Relaxed structures from a DFT study of Zn at the coincidence interface of Ru(0001) with Al-terminated α-Al2O3(0001)

They can include metastable forms and reference structures, such as a clean host or a free molecule. Learned potentials proposed many of the starting structures, and made any amorphous part.

A periodic cell (Al32O48Ru83Zn), relaxed in r2SCAN with the first 28 atoms held:
164
Lattice="8.113 4.684 0 -8.113 4.684 0 0 0 24.559" pbc="T T T"
O 1.325 0.843 20.121
O 0.068 3.117 20.121
O 2.665 3.068 20.121
O -2.732 3.185 20.121
O 5.381 3.185 20.121
O -1.391 5.41 20.121
O 6.722 5.41 20.121
O -3.988 5.459 20.121
O 1.325 5.527 20.121
O 4.125 5.459 20.121
O 0.068 7.801 20.121
O 2.665 7.752 20.121
Al -1.352 2.343 20.735
Al -5.408 4.685 20.735
Al 2.705 4.685 20.735
Al -1.352 7.027 20.735
Ru 0.008 1.559 23.191
Ru 2.704 1.57 23.191
Ru -4.048 3.901 23.191
Ru -1.353 3.912 23.191
Ru 1.346 3.899 23.191
Ru 4.064 3.901 23.191
Ru 6.76 3.912 23.191
Ru -2.71 6.241 23.191
Ru 0.008 6.243 23.191
Ru 5.403 6.241 23.191
Ru 2.704 6.254 23.191
Ru 1.346 8.583 23.191
Ru -4.055 2.343 0.692
Ru -1.352 2.342 0.664
Ru 1.353 2.345 0.694
Ru 4.058 2.343 0.694
Ru -8.112 4.683 0.692
Ru -5.408 4.683 0.663
Ru -2.704 4.685 0.699
Ru 0.003 4.684 0.689
Ru 2.703 4.683 0.659
Ru 5.411 4.685 0.699
Ru -1.352 7.027 0.663
Ru 1.354 7.026 0.7
Ru -2.704 1.561 2.816
Ru 0 1.561 2.811
Ru 2.704 1.563 2.811
Ru -4.056 3.901 2.816
Ru -1.351 3.902 2.811
Ru 1.35 3.901 2.831
Ru 4.055 3.9 2.811
Ru 6.761 3.903 2.816
Ru -2.707 6.245 2.816
Ru 0.002 6.243 2.811
Ru 2.703 6.244 2.811
Ru 1.351 8.585 2.816
Ru -4.054 2.342 4.949
Ru 0.001 9.365 4.949
Ru -1.35 2.342 4.963
Ru 1.354 2.339 4.959
Ru 4.057 2.342 4.964
Ru -5.407 4.681 4.951
Ru -2.706 4.684 4.957
Ru -0.001 4.684 4.952
Ru 2.707 4.684 4.953
Ru 5.413 4.684 4.957
Ru -1.352 7.027 4.951
Ru 1.354 7.024 4.97
Ru -0.006 1.55 7.083
Ru -2.704 1.562 7.105
Ru -4.055 3.899 7.096
Ru -1.357 3.898 7.084
Ru 1.351 3.903 7.093
Ru 4.066 3.896 7.083
Ru -5.398 6.239 7.083
Ru -2.707 6.245 7.105
Ru 0 6.249 7.083
Ru 2.71 6.253 7.083
Ru -1.349 8.586 7.096
Ru 1.351 8.585 7.106
Ru -4.047 2.346 9.243
Ru -1.338 2.345 9.235
Ru 4.05 2.345 9.249
Ru 1.355 2.35 9.169
Ru -5.407 4.676 9.226
Ru -2.708 4.683 9.227
Ru 0.004 4.682 9.181
Ru 2.699 4.677 9.169
Ru 5.418 4.687 9.224
Ru -1.352 7.03 9.229
Ru 1.356 7.012 9.233
Ru 0.002 9.358 9.243
Ru -2.639 1.528 11.285
Ru 2.649 1.531 11.277
Ru 0.015 1.622 11.276
Ru -1.406 3.873 11.289
Zn 1.393 3.878 11.317
Ru 6.694 3.876 11.279
Ru -4.059 3.974 11.279
Ru 4.066 3.964 11.278
Ru -2.648 6.207 11.279
Ru 2.655 6.206 11.276
Ru 0.008 6.303 11.289
Ru 1.41 8.537 11.286
Al -0.004 0.001 13.278
Al 4.049 2.345 13.273
Al 0.003 4.679 13.292
Al 4.05 7.026 13.28
O 2.571 1.531 13.583
O 0.03 1.688 13.586
O -1.483 3.867 13.585
O 6.63 3.868 13.583
O -4.03 4.032 13.584
O 4.079 4.032 13.588
O -2.615 6.155 13.579
O 2.575 6.205 13.589
O 5.5 6.153 13.576
O 0.032 6.373 13.586
O 1.445 8.495 13.58
O 1.412 3.817 13.695
Al -1.355 2.34 14.573
Al -5.413 4.691 14.571
Al 2.697 4.683 14.591
Al -1.355 7.026 14.57
Al -2.708 4.684 14.834
Al 5.404 4.682 14.835
Al 1.352 7.025 14.842
Al 1.347 2.356 14.854
O -1.345 0.872 15.737
O -2.635 3.064 15.736
O -5.398 3.223 15.741
O -6.686 5.409 15.743
O -4.147 5.429 15.74
O 3.97 5.43 15.743
O -1.34 5.559 15.738
O -2.627 7.747 15.741
O -0.091 7.771 15.74
O -0.107 3.074 15.769
O 2.721 3.22 15.768
O 1.436 5.423 15.773
Al -0.003 0.001 16.697
Al -4.057 2.343 16.697
Al 4.058 2.343 16.701
Al -0.001 4.686 16.702
Al -1.349 2.346 17.189
Al -5.409 4.685 17.188
Al 2.703 4.684 17.196
Al -1.352 7.028 17.188
O -4.035 3.795 17.949
O 6.845 3.978 17.949
O -2.81 6.282 17.949
O 5.305 6.284 17.949
O 1.246 8.623 17.948
O 0.021 1.449 17.952
O 2.79 1.633 17.953
O 4.081 3.795 17.956
O 1.244 3.94 17.956
O -1.271 3.981 17.953
O 0.018 6.138 17.953
O 2.792 6.321 17.954
Al 1.352 2.342 19.023
Al -2.704 4.685 19.021
Al 5.409 4.685 19.021
Al 1.353 7.027 19.021
Al 0.001 0.001 19.277
Al -4.056 2.343 19.277
Al 4.057 2.343 19.278
Al 0 4.685 19.279

A periodic cell (Al32O48Ru83Zn), relaxed in r2SCAN with the first 28 atoms held:
164
Lattice="8.113 4.684 0 -8.113 4.684 0 0 0 24.559" pbc="T T T"
O 1.325 0.843 20.121
O 0.068 3.117 20.121
O 2.665 3.068 20.121
O -2.732 3.185 20.121
O 5.381 3.185 20.121
O -1.391 5.41 20.121
O 6.722 5.41 20.121
O -3.988 5.459 20.121
O 1.325 5.527 20.121
O 4.125 5.459 20.121
O 0.068 7.801 20.121
O 2.665 7.752 20.121
Al -1.352 2.343 20.735
Al -5.408 4.685 20.735
Al 2.705 4.685 20.735
Al -1.352 7.027 20.735
Ru 0.008 1.559 23.191
Ru 2.704 1.57 23.191
Ru -4.048 3.901 23.191
Ru -1.353 3.912 23.191
Ru 1.346 3.899 23.191
Ru 4.064 3.901 23.191
Ru 6.76 3.912 23.191
Ru -2.71 6.241 23.191
Ru 0.008 6.243 23.191
Ru 5.403 6.241 23.191
Ru 2.704 6.254 23.191
Ru 1.346 8.583 23.191
Ru 0.001 0.001 0.702
Ru -4.053 2.342 0.694
Ru -1.351 2.342 0.66
Ru 1.353 2.342 0.696
Ru 4.056 2.342 0.694
Ru -5.409 4.686 0.66
Ru -2.703 4.685 0.704
Ru 0.001 4.687 0.694
Ru 2.705 4.685 0.667
Ru 5.41 4.686 0.696
Ru -1.35 7.027 0.661
Ru 1.353 7.028 0.696
Ru 0.001 1.562 2.82
Ru 2.701 1.562 2.825
Ru -4.058 3.902 2.816
Ru -1.352 3.904 2.816
Ru 1.349 3.903 2.816
Ru 4.057 3.902 2.816
Ru 6.758 3.905 2.821
Ru -2.706 6.246 2.816
Ru 0.001 6.247 2.825
Ru 2.704 6.248 2.816
Ru 5.409 6.243 2.825
Ru 1.352 8.586 2.82
Ru -0.001 0 4.973
Ru -4.055 2.342 4.956
Ru -1.352 2.347 4.952
Ru 1.351 2.349 4.959
Ru 4.054 2.341 4.955
Ru -5.405 4.682 4.953
Ru -2.705 4.685 4.957
Ru 0 4.686 4.956
Ru 2.704 4.685 4.952
Ru 5.403 4.682 4.958
Ru -1.357 7.024 4.953
Ru 1.357 7.024 4.958
Ru 0 1.548 7.068
Ru -2.709 1.564 7.098
Ru 2.707 1.563 7.098
Ru -4.053 3.897 7.095
Ru -1.35 3.91 7.095
Ru 1.347 3.912 7.095
Ru 4.051 3.896 7.095
Ru 6.77 3.911 7.068
Ru -2.714 6.246 7.095
Ru -0.001 6.241 7.098
Ru 2.711 6.245 7.095
Ru 1.339 8.594 7.068
Ru -4.056 2.342 9.246
Ru -1.363 2.348 9.23
Ru 1.363 2.349 9.229
Ru 4.055 2.342 9.246
Ru -5.397 4.691 9.23
Ru -2.704 4.685 9.231
Ru 0 4.686 9.246
Ru 2.705 4.685 9.233
Ru 5.398 4.691 9.228
Ru -1.352 7.015 9.23
Ru 1.351 7.015 9.229
Zn 0 0.001 9.298
Ru 2.63 1.524 11.285
Ru 0.003 1.699 11.32
Ru 6.641 3.839 11.32
Ru -1.403 3.876 11.28
Ru 1.399 3.871 11.28
Ru -4.054 3.962 11.279
Ru 4.063 3.963 11.28
Ru -2.654 6.216 11.28
Ru 2.651 6.223 11.281
Ru 5.478 6.201 11.284
Ru 0.004 6.329 11.284
Ru 1.469 8.517 11.32
Al 0 0.001 13.207
Al -4.055 2.343 13.284
Al 4.056 2.342 13.284
Al 0 4.686 13.284
O 2.576 1.524 13.583
O 0.035 1.677 13.606
O 1.445 3.812 13.593
O -1.477 3.868 13.591
O 6.644 3.877 13.606
O -4.025 4.031 13.592
O 4.091 4.03 13.592
O -2.61 6.156 13.591
O 2.578 6.213 13.592
O 5.506 6.154 13.583
O 0.032 6.376 13.583
O 1.434 8.501 13.606
Al -1.349 2.339 14.577
Al -5.413 4.684 14.577
Al 2.705 4.685 14.576
Al -1.35 7.031 14.577
Al 1.349 2.339 14.842
Al -2.704 4.685 14.839
Al 5.415 4.684 14.842
Al 1.35 7.032 14.842
O -2.628 3.065 15.743
O -0.089 3.086 15.748
O -5.397 3.22 15.748
O 2.716 3.219 15.745
O -4.144 5.429 15.743
O 1.429 5.408 15.745
O 3.969 5.428 15.744
O -1.339 5.56 15.743
O -2.626 7.749 15.748
O -1.345 0.882 15.757
O -6.676 5.41 15.757
O -0.09 7.762 15.757
Al 0 0.001 16.696
Al -4.056 2.344 16.699
Al 4.058 2.343 16.699
Al 0 4.684 16.699
Al -1.352 2.34 17.19
Al -5.411 4.686 17.19
Al 2.705 4.685 17.19
Al -1.349 7.028 17.19
O 0.023 1.452 17.953
O 2.791 1.637 17.953
O -4.035 3.795 17.951
O 4.078 3.794 17.951
O 1.247 3.94 17.951
O -1.268 3.977 17.951
O 6.846 3.978 17.953
O 0.022 6.134 17.953
O -2.809 6.283 17.951
O 2.789 6.32 17.951
O 5.301 6.284 17.953
O 1.246 8.624 17.953
Al 1.352 2.343 19.021
Al -2.704 4.685 19.02
Al 5.409 4.685 19.021
Al 1.353 7.027 19.021
Al 0.001 0.001 19.276
Al -4.056 2.343 19.277
Al 4.057 2.343 19.277
Al 0.001 4.685 19.277

A periodic cell (Al32O48Ru83Zn), relaxed in r2SCAN with the first 28 atoms held:
164
Lattice="8.113 4.684 0 -8.113 4.684 0 0 0 24.559" pbc="T T T"
O 1.325 0.843 20.121
O 0.068 3.117 20.121
O 2.665 3.068 20.121
O -2.732 3.185 20.121
O 5.381 3.185 20.121
O -1.391 5.41 20.121
O 6.722 5.41 20.121
O -3.988 5.459 20.121
O 1.325 5.527 20.121
O 4.125 5.459 20.121
O 0.068 7.801 20.121
O 2.665 7.752 20.121
Al -1.352 2.343 20.735
Al -5.408 4.685 20.735
Al 2.705 4.685 20.735
Al -1.352 7.027 20.735
Ru 0.008 1.559 23.191
Ru 2.704 1.57 23.191
Ru -4.048 3.901 23.191
Ru -1.353 3.912 23.191
Ru 1.346 3.899 23.191
Ru 4.064 3.901 23.191
Ru 6.76 3.912 23.191
Ru -2.71 6.241 23.191
Ru 0.008 6.243 23.191
Ru 5.403 6.241 23.191
Ru 2.704 6.254 23.191
Ru 1.346 8.583 23.191
Ru 0.002 0.001 0.689
Ru -4.055 2.343 0.696
Ru -1.35 2.344 0.66
Ru 1.354 2.343 0.706
Ru 4.057 2.344 0.689
Ru -5.409 4.686 0.659
Ru -2.701 4.684 0.698
Ru 0.001 4.684 0.689
Ru 2.705 4.684 0.659
Ru 5.408 4.684 0.698
Ru -1.351 7.027 0.666
Ru 1.353 7.029 0.698
Ru -0.001 1.559 2.818
Ru 2.706 1.563 2.818
Ru -6.763 3.905 2.823
Ru -4.056 3.903 2.814
Ru -1.35 3.904 2.823
Ru 1.35 3.905 2.818
Ru 4.055 3.901 2.822
Ru 6.76 3.906 2.814
Ru -2.707 6.244 2.813
Ru 0.002 6.245 2.814
Ru 2.703 6.247 2.814
Ru 5.407 6.245 2.814
Ru -4.057 2.342 4.949
Ru -1.358 2.342 4.95
Ru -5.405 4.68 4.949
Ru -0.003 4.69 4.949
Ru 2.707 4.69 4.95
Ru -4.05 7.026 4.95
Ru -0.004 9.363 4.95
Ru 1.352 2.342 4.975
Ru -2.704 4.685 4.961
Ru 5.408 4.685 4.96
Ru -1.353 7.027 4.951
Ru 1.353 7.027 4.961
Ru 0.002 1.559 7.053
Ru 2.705 1.565 7.052
Ru -6.763 3.904 7.097
Ru -4.055 3.901 7.096
Ru -1.352 3.905 7.097
Ru 1.348 3.903 7.053
Ru 4.057 3.902 7.098
Ru 6.758 3.903 7.094
Ru -2.704 6.244 7.094
Ru 0 6.246 7.094
Ru 2.704 6.25 7.096
Ru 5.404 6.244 7.096
Ru -4.057 2.342 9.249
Zn 1.353 2.342 9.192
Ru -1.358 2.351 9.228
Ru 4.061 2.354 9.244
Ru -5.413 4.676 9.228
Ru -2.707 4.686 9.228
Ru -0.013 4.681 9.243
Ru 2.715 4.686 9.228
Ru 5.411 4.686 9.229
Ru -1.352 7.026 9.234
Ru 1.353 7.024 9.228
Ru 0.008 9.358 9.244
Ru -2.638 1.526 11.282
Ru -0.003 1.603 11.291
Ru -6.704 3.87 11.283
Ru -1.41 3.872 11.283
Ru 1.39 3.888 11.292
Ru 6.702 3.877 11.28
Ru -4.058 3.979 11.281
Ru 4.057 3.97 11.283
Ru -5.442 6.222 11.293
Ru -2.652 6.208 11.279
Ru 2.64 6.208 11.282
Ru 0.008 6.308 11.278
Al -0.003 0.018 13.276
Al -4.056 2.343 13.278
Al 0.017 4.679 13.277
Al -4.069 7.014 13.277
O 2.569 1.532 13.623
O 0.043 1.695 13.623
O 1.447 3.801 13.623
O -1.472 3.871 13.582
O 6.638 3.87 13.587
O -4.025 4.031 13.592
O 4.089 4.024 13.582
O -2.613 6.156 13.587
O 2.579 6.209 13.591
O 5.504 6.156 13.591
O 0.033 6.369 13.587
O 1.441 8.5 13.582
Al -1.35 2.346 14.58
Al -5.412 4.684 14.58
Al 2.707 4.681 14.58
Al -1.351 7.027 14.571
Al -2.705 4.686 14.838
Al 5.411 4.684 14.838
Al 1.351 7.025 14.838
Al 1.353 2.342 14.857
O -1.343 0.877 15.75
O -2.627 3.068 15.743
O -5.398 3.217 15.743
O 3.971 5.427 15.743
O -1.34 5.562 15.744
O -2.626 7.749 15.743
O -0.089 7.769 15.743
O -0.094 3.085 15.762
O 2.719 3.224 15.762
O -6.68 5.402 15.762
O -4.143 5.425 15.75
O 1.431 5.41 15.75
Al -4.056 2.342 16.697
Al 0 4.687 16.701
Al 8.112 4.683 16.701
Al -4.054 7.026 16.701
Al -1.349 2.344 17.191
Al -5.411 4.686 17.191
Al 2.705 4.681 17.191
Al -1.352 7.027 17.187
O 0.022 1.451 17.955
O 2.791 1.636 17.955
O -4.036 3.794 17.951
O 4.081 3.795 17.954
O 1.246 3.941 17.955
O -1.269 3.979 17.954
O 6.846 3.976 17.951
O 0.021 6.137 17.951
O -2.809 6.283 17.951
O 2.791 6.318 17.951
O 5.304 6.284 17.951
O 1.246 8.622 17.954
Al 1.353 2.343 19.021
Al -2.704 4.685 19.02
Al 5.41 4.685 19.02
Al 1.353 7.026 19.02
Al 0.001 0.001 19.277
Al -4.056 2.343 19.276
Al 4.057 2.343 19.277
Al 0 4.685 19.277

A periodic cell (Al32O48Ru83Zn), relaxed in r2SCAN with the first 28 atoms held:
164
Lattice="8.113 4.684 0 -8.113 4.684 0 0 0 24.559" pbc="T T T"
O 1.325 0.843 20.121
O 0.068 3.117 20.121
O 2.665 3.068 20.121
O -2.732 3.185 20.121
O 5.381 3.185 20.121
O -1.391 5.41 20.121
O 6.722 5.41 20.121
O -3.988 5.459 20.121
O 1.325 5.527 20.121
O 4.125 5.459 20.121
O 0.068 7.801 20.121
O 2.665 7.752 20.121
Al -1.352 2.343 20.735
Al -5.408 4.685 20.735
Al 2.705 4.685 20.735
Al -1.352 7.027 20.735
Ru 0.008 1.559 23.191
Ru 2.704 1.57 23.191
Ru -4.048 3.901 23.191
Ru -1.353 3.912 23.191
Ru 1.346 3.899 23.191
Ru 4.064 3.901 23.191
Ru 6.76 3.912 23.191
Ru -2.71 6.241 23.191
Ru 0.008 6.243 23.191
Ru 5.403 6.241 23.191
Ru 2.704 6.254 23.191
Ru 1.346 8.583 23.191
Ru 0 0.001 0.689
Ru -4.056 2.344 0.689
Ru -1.351 2.343 0.666
Ru 1.353 2.344 0.694
Ru 4.058 2.343 0.695
Ru -5.406 4.684 0.662
Ru -2.704 4.684 0.694
Ru 0.002 4.684 0.689
Ru 2.703 4.684 0.662
Ru 5.411 4.685 0.695
Ru -1.352 7.029 0.662
Ru 1.353 7.027 0.701
Ru 0.001 1.56 2.816
Ru 2.703 1.562 2.813
Ru -6.762 3.904 2.813
Ru -4.054 3.901 2.823
Ru -1.352 3.906 2.816
Ru 1.348 3.902 2.822
Ru 4.057 3.903 2.813
Ru 6.76 3.908 2.823
Ru -2.705 6.245 2.813
Ru -0.001 6.244 2.813
Ru 2.704 6.247 2.813
Ru 5.405 6.245 2.816
Ru 4.056 2.342 4.948
Ru 0.001 4.691 4.949
Ru 4.049 7.025 4.949
Ru 0.004 9.364 4.948
Ru -1.353 2.342 4.969
Ru 1.359 2.341 4.954
Ru -5.408 4.684 4.954
Ru -2.706 4.691 4.954
Ru 2.703 4.684 4.953
Ru 5.404 4.679 4.954
Ru -1.352 7.027 4.954
Ru 1.352 7.026 4.955
Ru -2.706 1.564 7.053
Ru -0.003 1.56 7.052
Ru -6.761 3.903 7.093
Ru -4.058 3.902 7.095
Ru -1.351 3.903 7.052
Ru 1.35 3.905 7.096
Ru 4.052 3.9 7.094
Ru 6.762 3.904 7.095
Ru -5.406 6.243 7.094
Ru -2.706 6.249 7.095
Ru -0.002 6.246 7.092
Ru 2.702 6.244 7.092
Zn -1.352 2.342 9.197
Ru 4.056 2.342 9.247
Ru -4.063 2.354 9.242
Ru 1.359 2.351 9.225
Ru -5.411 4.686 9.228
Ru -2.715 4.685 9.225
Ru 0.012 4.683 9.242
Ru 2.707 4.686 9.229
Ru 5.412 4.674 9.225
Ru -1.352 7.024 9.228
Ru 1.352 7.027 9.232
Ru -0.009 9.359 9.242
Ru 2.636 1.531 11.281
Ru 0.015 1.601 11.292
Ru -6.707 3.873 11.277
Ru -1.394 3.896 11.293
Ru 1.404 3.864 11.281
Ru 6.7 3.878 11.281
Ru -4.049 3.969 11.281
Ru 4.065 3.979 11.281
Ru -2.643 6.201 11.28
Ru 2.648 6.215 11.28
Ru 5.436 6.214 11.291
Ru 0 6.31 11.278
Al 0.004 0.018 13.277
Al 4.057 2.343 13.276
Al -0.017 4.68 13.276
Al 4.07 7.015 13.276
O 2.578 1.529 13.592
O 0.03 1.697 13.621
O 1.442 3.817 13.581
O -1.484 3.862 13.621
O 6.641 3.87 13.58
O -4.026 4.025 13.581
O 4.091 4.03 13.592
O -2.612 6.153 13.593
O 2.582 6.214 13.587
O 5.511 6.153 13.621
O 0.033 6.369 13.587
O 1.442 8.499 13.587
Al -1.352 2.343 14.597
Al -5.408 4.683 14.572
Al 2.702 4.686 14.572
Al -1.35 7.028 14.572
Al 1.349 2.342 14.844
Al -2.702 4.682 14.844
Al 5.41 4.688 14.844
Al 1.352 7.027 14.834
O -5.396 3.219 15.742
O 2.715 3.22 15.743
O -4.145 5.426 15.743
O 1.429 5.408 15.742
O -2.626 7.751 15.743
O -0.088 7.77 15.742
O -1.342 0.875 15.762
O -2.628 3.068 15.762
O -0.086 3.085 15.762
O -6.679 5.405 15.75
O 3.964 5.425 15.75
O -1.34 5.566 15.75
Al -4.058 2.343 16.701
Al 4.057 2.343 16.696
Al -8.112 4.683 16.701
Al 0.001 4.686 16.701
Al -1.352 2.343 17.199
Al -5.409 4.685 17.187
Al 2.706 4.686 17.187
Al -1.352 7.026 17.188
O 0.023 1.451 17.957
O 2.79 1.636 17.95
O -4.037 3.795 17.953
O 4.078 3.793 17.95
O 1.248 3.943 17.953
O -1.267 3.979 17.957
O 6.846 3.975 17.953
O 0.023 6.137 17.951
O -2.811 6.283 17.95
O 2.788 6.32 17.951
O 5.301 6.282 17.956
O 1.247 8.623 17.951
Al 1.353 2.343 19.021
Al -2.704 4.685 19.021
Al 5.409 4.684 19.021
Al 1.353 7.027 19.02
Al 0.001 0.001 19.277
Al -4.056 2.343 19.277
Al 4.057 2.343 19.276
Al 0.001 4.685 19.277

A slab (Al32O48Ru83Zn), relaxed in r2SCAN with the first 28 atoms held:
164
Lattice="8.113 4.684 0 -8.113 4.684 0 0 0 35.43" pbc="T T F"
O 1.324 0.843 13.208
O 0.068 3.117 13.208
O 2.665 3.068 13.208
O -2.732 3.185 13.208
O 5.381 3.185 13.208
O -1.392 5.41 13.208
O 6.721 5.41 13.208
O -3.989 5.459 13.208
O 1.324 5.527 13.208
O 4.124 5.459 13.208
O 0.068 7.801 13.208
O 2.665 7.752 13.208
Al -1.352 2.343 13.822
Al -5.409 4.685 13.822
Al 2.704 4.685 13.822
Al -1.352 7.027 13.822
Ru 0.008 1.559 16.278
Ru 2.703 1.57 16.278
Ru -4.049 3.901 16.278
Ru -1.353 3.912 16.278
Ru 1.346 3.899 16.278
Ru 4.064 3.901 16.278
Ru 6.76 3.912 16.278
Ru -2.711 6.241 16.278
Ru 0.008 6.243 16.278
Ru 5.402 6.241 16.278
Ru 2.703 6.254 16.278
Ru 1.346 8.583 16.278
Al 0 0.001 6.501
Al -4.056 2.343 6.501
Al 4.057 2.343 6.501
Al 0 4.685 6.502
O 2.595 1.543 6.692
O 0.039 1.667 6.692
O 1.423 3.818 6.692
O -1.462 3.885 6.692
O 6.651 3.885 6.692
O -4.018 4.009 6.692
O 4.095 4.009 6.692
O -2.633 6.16 6.692
O 2.595 6.228 6.692
O 5.48 6.16 6.692
O 0.039 6.351 6.692
O 1.423 8.502 6.692
Al -1.352 2.343 7.596
Al -5.409 4.685 7.596
Al 2.704 4.685 7.596
Al -1.352 7.027 7.596
Al 1.352 2.343 7.854
Al -2.704 4.685 7.854
Al 5.409 4.685 7.854
Al 1.352 7.027 7.854
O -1.35 0.883 8.86
O -2.617 3.071 8.86
O -0.089 3.074 8.86
O -5.407 3.225 8.86
O 2.706 3.225 8.86
O -6.673 5.413 8.86
O -4.145 5.416 8.86
O 1.44 5.413 8.86
O 3.968 5.416 8.86
O -1.35 5.567 8.86
O -2.617 7.755 8.86
O -0.089 7.758 8.86
Al 0 0.001 9.743
Al -4.056 2.343 9.743
Al 4.057 2.343 9.743
Al 0 4.685 9.743
Al -1.352 2.343 10.195
Al -5.409 4.685 10.195
Al 2.704 4.685 10.195
Al -1.352 7.027 10.195
O 0.01 1.455 11.06
O 2.792 1.625 11.06
O -4.046 3.797 11.06
O 4.067 3.797 11.06
O 1.254 3.949 11.059
O -1.264 3.967 11.06
O 6.849 3.967 11.06
O 0.01 6.139 11.06
O -2.802 6.291 11.06
O 2.792 6.309 11.06
O 5.311 6.291 11.06
O 1.254 8.633 11.06
Al 1.352 2.343 12.045
Al -2.704 4.685 12.045
Al 5.409 4.685 12.045
Al 1.352 7.027 12.045
Al 0 0.001 12.316
Al -4.056 2.343 12.316
Al 4.057 2.343 12.316
Al 0 4.685 12.316
Ru 0 0 18.331
Ru -4.056 2.343 18.331
Ru -1.352 2.343 18.306
Ru 1.352 2.345 18.329
Ru 4.056 2.343 18.332
Ru -5.409 4.684 18.306
Ru -2.705 4.685 18.335
Ru 0.002 4.684 18.326
Ru 2.702 4.683 18.301
Ru 5.409 4.686 18.335
Ru -1.353 7.027 18.306
Ru 1.353 7.026 18.335
Ru -2.705 1.562 20.462
Ru -0.002 1.563 20.457
Ru 2.702 1.563 20.457
Ru -4.058 3.903 20.459
Ru -1.353 3.902 20.457
Ru 1.349 3.902 20.475
Ru 4.053 3.902 20.458
Ru 6.759 3.903 20.459
Ru -2.708 6.246 20.462
Ru -0.001 6.244 20.457
Ru 2.701 6.245 20.458
Ru 1.35 8.585 20.462
Ru -4.058 2.344 22.598
Ru -1.354 2.342 22.61
Ru 1.35 2.342 22.6
Ru 4.054 2.342 22.614
Ru -5.41 4.683 22.595
Ru -2.708 4.684 22.599
Ru -0.002 4.684 22.6
Ru 2.702 4.684 22.596
Ru 5.408 4.684 22.599
Ru 8.11 4.682 22.598
Ru -1.355 7.027 22.595
Ru 1.35 7.025 22.615
Ru -2.705 1.562 24.747
Ru -0.001 1.56 24.735
Ru 2.699 1.56 24.735
Ru -4.059 3.903 24.735
Ru -1.355 3.905 24.735
Ru 1.35 3.904 24.744
Ru 4.053 3.906 24.736
Ru 6.759 3.904 24.735
Ru -2.708 6.246 24.747
Ru -0.006 6.243 24.735
Ru 2.704 6.243 24.736
Ru 1.349 8.586 24.747
Ru 1.351 2.36 26.846
Ru 0.014 4.677 26.846
Ru 2.688 4.676 26.844
Ru -4.054 2.348 26.874
Ru -1.345 2.348 26.874
Ru 4.047 2.347 26.876
Ru -5.408 4.681 26.872
Ru -2.71 4.686 26.874
Ru 5.414 4.686 26.875
Ru -1.356 7.031 26.872
Ru 1.351 7.017 26.876
Ru -0.003 9.365 26.874
Ru -0.009 1.531 28.92
Ru -2.699 1.566 28.921
Ru -4.057 3.905 28.915
Ru -1.384 3.913 28.92
Ru 4.086 3.913 28.92
Ru 6.76 3.904 28.915
Ru -5.404 6.218 28.92
Ru -2.714 6.251 28.92
Ru -0.023 6.265 28.92
Ru 2.726 6.268 28.92
Ru 1.351 8.579 28.92
Zn 1.351 3.904 29.159
